Relaxed point defects in BaCu2Si (P63/mmc)

Each is one defect in a periodic cell, named by the atoms that it adds and removes. Nearby atoms may have rearranged, and its site needn't be the most stable one. Unless it was free, the lattice is the bulk crystal's, which may come from another functional.

One Ba vacancy (Ba13Cu28Si14), relaxed in r2SCAN:
55
Lattice="-2.0832 -10.8246 0 10.4159 3.6082 0 -4.1664 -7.2164 11.2971" pbc="T T T"
Si 4.163 -7.218 0.026
Si 2.082 -3.608 0.044
Si 8.333 0.005 0.034
Cu 8.332 -4.81 0.059
Si 4.17 -0.002 0.06
Cu 0.008 -9.626 0.265
Cu 2.079 -6.013 0.345
Cu 6.24 -6.019 0.253
Cu 8.333 -2.394 0.251
Cu 6.249 1.203 0.343
Cu 0 -2.401 0.36
Cu 4.169 -2.41 0.357
Ba 1.94 -8.426 2.826
Ba 6.309 -8.299 2.824
Ba -0.059 -4.967 2.824
Ba 4.338 -4.797 2.824
Ba 6.33 -1.316 2.816
Ba 1.984 -1.078 2.833
Cu -2.081 -13.228 5.301
Cu 4.168 -9.621 5.296
Cu 2.081 -6.015 5.304
Cu 4.169 -2.41 5.286
Cu 0.012 -9.628 5.395
Cu -2.081 -6.006 5.382
Cu 6.242 -6.019 5.393
Si 2.089 -10.827 5.59
Cu -2.081 -8.42 5.591
Si 4.164 -7.219 5.611
Si 2.085 -3.609 5.606
Si 8.334 0.003 5.595
Si -2.082 -10.828 5.8
Si 0.004 -7.215 5.808
Si 6.247 -3.607 5.77
Cu 6.242 -1.198 5.95
Cu 0.007 -12.043 5.957
Cu 2.096 -8.416 5.958
Cu 6.25 -8.43 5.955
Cu 0.009 -4.8 5.954
Cu 4.152 -4.807 5.956
Ba -2.087 -13.235 8.471
Ba 2.095 -13.207 8.454
Ba -0.02 -9.612 8.488
Ba 4.175 -9.642 8.455
Ba -2.094 -6.027 8.473
Ba 2.084 -6.019 8.473
Ba 6.253 -5.994 8.487
Cu -2.074 -15.631 10.993
Cu -4.158 -12.012 10.988
Cu -0.016 -12.025 10.991
Cu -2.078 -8.432 10.996
Cu 2.073 -8.412 10.983
Cu 4.165 -4.821 10.987
Si 2.08 -10.822 11.148
Si -4.165 -14.431 11.15
Si 6.249 -3.611 11.17

One Cu vacancy (Ba14Cu27Si14), relaxed in r2SCAN:
55
Lattice="-2.0832 -10.8246 0 10.4159 3.6082 0 -4.1664 -7.2164 11.2971" pbc="T T T"
Si -2.083 -10.823 0.012
Si 0 -7.217 0.007
Si 4.166 -7.215 0
Si 6.249 -3.609 0.006
Si 4.166 0.001 0.005
Cu 0.001 -9.622 0.324
Cu 2.083 -6.012 0.313
Cu 6.248 -6.014 0.326
Cu 0 -2.405 0.31
Cu 4.167 -2.406 0.31
Cu 8.333 -2.404 0.33
Cu 6.25 1.203 0.307
Ba 2.086 -8.42 2.835
Ba 6.249 -8.412 2.834
Ba 0.003 -4.81 2.826
Ba 4.177 -4.807 2.825
Ba 2.086 -1.195 2.826
Ba 6.261 -1.197 2.835
Ba -2.079 -8.415 3.059
Cu -2.09 -13.235 5.326
Cu 4.167 -9.622 5.338
Cu 2.092 -6.018 5.327
Cu 4.167 -2.397 5.33
Cu -0.036 -9.598 5.366
Cu -2.085 -6.057 5.37
Cu 6.291 -5.994 5.365
Si -2.077 -10.843 5.574
Si 0.013 -7.203 5.585
Si 2.084 -3.608 5.633
Si 6.233 -3.604 5.584
Si -4.164 -14.428 5.688
Si 2.087 -10.829 5.691
Si 4.162 -7.217 5.685
Cu 0.002 -12.023 5.959
Cu 2.075 -8.429 5.973
Cu 6.245 -8.406 5.973
Cu -0.004 -4.812 5.958
Cu 4.17 -4.815 5.958
Cu 6.263 -1.206 5.975
Ba -0.028 -9.615 8.45
Ba -2.087 -13.225 8.458
Ba 2.091 -13.236 8.468
Ba 4.162 -9.633 8.481
Ba -2.087 -6.036 8.46
Ba 2.071 -6.021 8.459
Ba 6.264 -5.998 8.45
Cu -2.087 -15.634 10.985
Cu -4.168 -12.026 10.979
Cu 0.001 -12.026 10.977
Cu -2.084 -8.417 10.98
Cu 2.083 -8.421 10.986
Cu 4.168 -4.81 10.984
Cu 4.166 -12.027 11.083
Si -2.083 -10.824 11.28
Si 4.167 -7.215 11.292

One Si vacancy (Ba14Cu28Si13), relaxed in r2SCAN:
55
Lattice="-2.0832 -10.8246 0 10.4159 3.6082 0 -4.1664 -7.2164 11.2971" pbc="T T T"
Si 4.16 -7.19 0.045
Si 8.34 -0.005 0.015
Cu -2.096 -10.823 0.062
Cu 0.028 -9.608 0.285
Cu 2.07 -6.018 0.312
Cu 6.206 -5.993 0.291
Cu -0.017 -2.437 0.278
Cu 4.17 -2.405 0.3
Cu 8.314 -2.39 0.302
Cu 6.286 1.231 0.255
Ba 6.264 -8.405 2.525
Ba -2.092 -8.412 2.78
Ba 2.085 -8.429 2.77
Ba -0.019 -4.803 2.782
Ba 4.163 -4.803 2.777
Ba 2.081 -1.213 2.766
Ba 6.247 -1.194 2.779
Cu -2.087 -13.234 5.296
Cu -0.006 -9.626 5.305
Cu 4.161 -9.623 5.286
Cu -2.088 -6.015 5.303
Cu 2.078 -6.017 5.303
Cu 6.245 -6.016 5.307
Cu 4.162 -2.407 5.323
Si -2.089 -10.829 5.625
Si 2.081 -10.828 5.632
Si -0.005 -7.217 5.636
Si 4.162 -7.219 5.616
Si 2.078 -3.612 5.617
Si 6.243 -3.611 5.62
Si 8.327 -0.001 5.611
Cu 6.245 -8.422 5.831
Cu -0.003 -12.031 5.93
Cu -2.089 -8.421 5.926
Cu 2.077 -8.421 5.927
Cu -0.006 -4.814 5.943
Cu 4.163 -4.815 5.934
Cu 6.245 -1.203 5.929
Ba 2.082 -13.252 8.499
Ba -2.086 -13.24 8.45
Ba -0.012 -9.633 8.454
Ba 4.166 -9.617 8.457
Ba -2.098 -6.024 8.474
Ba 2.095 -5.997 8.467
Ba 6.234 -6.041 8.477
Cu -2.049 -15.628 10.927
Cu -4.171 -12.055 10.935
Cu -0.021 -12.01 10.915
Cu 2.075 -8.39 10.925
Cu 4.142 -12.02 10.987
Cu -2.102 -8.443 10.959
Si -2.091 -10.84 11.229
Si 2.08 -10.801 11.224
Si -0.022 -7.224 11.217
Si -4.183 -14.444 11.269
